Relaxed structures from a DFT study of the aqueous cleavage of the Si-N bond of SiF3-N(SiH3)2 (a cluster model of silicon nitride) by OH⁻ with N(CH3)4⁺; 3 further explicit waters, its parts already together

They can include metastable forms and fragments. Learned potentials proposed many of the starting structures.

The reactants' complex (4 C, 3 F, 25 H, 2 N, 4 O and 3 Si atoms, singlet), relaxed in B3LYP-D4 in a continuum of water:
41
pbc="F F F"
F 2.808 -0.047 -0.652
Si 2.646 -1.611 -0.914
F 1.751 -1.766 -2.222
F 4.105 -2.096 -1.318
N 1.958 -2.44 0.368
Si 0.587 -3.548 0.165
Si 2.615 -2.288 2.009
O 1.77 1.991 -2.738
C -0.119 0.736 0.443
N -1.345 0.746 1.306
C -1.195 1.791 2.37
C -1.516 -0.599 1.944
C -2.549 1.056 0.466
O -0.843 1.862 -2.939
O -1.171 3.95 -1.402
O -1.241 -0.72 -2.771
H -0.538 -2.852 -0.494
H 0.991 -4.724 -0.638
H 0.214 -3.963 1.536
H 2.996 -3.626 2.512
H 1.6 -1.688 2.901
H 3.805 -1.412 1.909
H 1.994 1.457 -1.962
H -0.248 -0.029 -0.329
H -0.01 1.723 -0.02
H 0.744 0.51 1.077
H -1.066 2.765 1.885
H -0.316 1.544 2.977
H -2.1 1.788 2.99
H -2.4 -0.567 2.593
H -0.617 -0.825 2.528
H -1.654 -1.342 1.151
H -2.636 0.288 -0.31
H -3.433 1.051 1.114
H -2.41 2.043 0.011
H -1.047 3.145 -2.011
H 0.76 1.928 -2.819
H -1.08 0.282 -2.834
H -0.358 4.465 -1.505
H -0.381 -1.095 -2.532
H -1.07 2.116 -3.845

The products' complex (4 C, 3 F, 25 H, 2 N, 4 O and 3 Si atoms, singlet), relaxed in B3LYP-D4 in a continuum of water:
41
pbc="F F F"
F -0.077 3.641 0.985
Si -1.106 2.886 -0.055
F -1.4 4.377 -0.824
F -0.705 1.393 0.753
N -1.944 -0.985 -0.474
Si -1.672 -2.55 0.225
Si -2.554 -0.646 -2.064
O -3.672 0.407 1.526
C 2.94 0.99 -0.2
N 2.587 -0.467 -0.179
C 3.842 -1.286 -0.223
C 1.737 -0.793 -1.371
C 1.83 -0.78 1.077
O -0.478 2.213 -1.447
O -2.7 2.766 0.368
O -1.377 0.349 3.188
H -0.507 -3.271 -0.356
H -1.427 -2.381 1.678
H -2.879 -3.382 0.002
H -1.484 -0.531 -3.089
H -3.333 0.615 -2.063
H -3.438 -1.778 -2.439
H -3.288 -0.157 0.823
H 2.013 1.572 -0.166
H 3.49 1.201 -1.125
H 3.563 1.209 0.675
H 4.45 -1.039 0.655
H 3.565 -2.347 -0.21
H 4.384 -1.043 -1.145
H 1.476 -1.856 -1.332
H 2.31 -0.571 -2.278
H 0.833 -0.177 -1.331
H 1.591 -1.85 1.079
H 0.916 -0.178 1.088
H 2.464 -0.531 1.936
H -2.994 1.94 0.815
H -0.527 2.803 -2.213
H -1.071 -0.572 3.188
H -3.019 0.325 2.255
H -1.002 0.732 2.368
H -1.334 -0.247 -0.099

An intermediate (4 C, 3 F, 25 H, 2 N, 4 O and 3 Si atoms, singlet), relaxed in B3LYP-D4 in a continuum of water:
41
pbc="F F F"
F 2.193 0.019 -2.488
Si 2.3 -1.051 -1.152
F 2.443 -2.178 0.15
F 3.493 -1.871 -1.942
N 2.764 0.265 -0.091
Si 3.15 -0.088 1.573
Si 2.941 1.865 -0.762
O -2.894 -2.318 -1.354
C -1.367 1.287 -0.441
N -1.445 1.191 1.053
C -1.27 -0.239 1.468
C -2.781 1.687 1.516
C -0.362 2.024 1.666
O -1.28 -0.921 -3.094
O -0.717 -3.383 -0.047
O 0.734 -1.532 -1.442
H 3.502 1.198 2.231
H 2.01 -0.651 2.336
H 4.325 -0.981 1.732
H 3.34 2.773 0.346
H 1.682 2.414 -1.321
H 4.006 1.959 -1.792
H -2.395 -1.823 -2.051
H -0.392 0.908 -0.762
H -2.17 0.678 -0.87
H -1.485 2.338 -0.729
H -1.333 -0.294 2.561
H -2.065 -0.835 1.005
H -0.289 -0.583 1.123
H -3.56 1.064 1.061
H -2.821 1.611 2.609
H -2.893 2.731 1.201
H -0.428 1.936 2.757
H -0.502 3.066 1.354
H 0.602 1.648 1.311
H -0.464 -1.097 -2.554
H -1.561 -3.055 -0.445
H -0.798 -3.2 0.901
H 0.344 -2.214 -0.845
H -3.424 -2.97 -1.836
H -1.132 -1.378 -3.935

An intermediate (4 C, 3 F, 25 H, 2 N, 4 O and 3 Si atoms, singlet), relaxed in B3LYP-D4 in a continuum of water:
41
pbc="F F F"
F -0.038 -1.711 -1.793
Si -0.496 -2.592 -0.496
F 0.796 -3.629 -0.67
F -1.555 -3.787 -0.839
N -2.187 -1.371 -0.469
Si -3.603 -2.167 0.304
Si -2.572 -0.561 -2.024
O -2.32 2.002 0.656
C 3.056 2.36 0.286
N 2.455 1.168 -0.395
C 3.042 1.026 -1.767
C 2.752 -0.067 0.403
C 0.971 1.35 -0.504
O -1.3 -0.109 1.922
O 0.576 1.125 3.343
O -0.127 -2.126 1.004
H -4.476 -1.101 0.845
H -3.136 -3.043 1.395
H -4.324 -2.923 -0.74
H -1.605 0.52 -2.278
H -3.939 0.003 -1.904
H -2.565 -1.584 -3.089
H -0.128 0.676 2.782
H 2.615 2.449 1.286
H 2.832 3.252 -0.311
H 4.14 2.21 0.359
H 2.591 0.15 -2.248
H 4.126 0.893 -1.67
H 2.816 1.934 -2.338
H 3.84 -0.174 0.483
H 2.301 0.043 1.395
H 2.32 -0.928 -0.117
H 0.554 1.433 0.504
H 0.774 2.263 -1.078
H 0.553 0.479 -1.017
H -1.948 1.218 1.161
H -1.909 -0.644 0.229
H -0.61 -1.303 1.443
H 0.933 1.826 2.78
H -1.941 -0.372 2.598
H -3.265 1.811 0.57
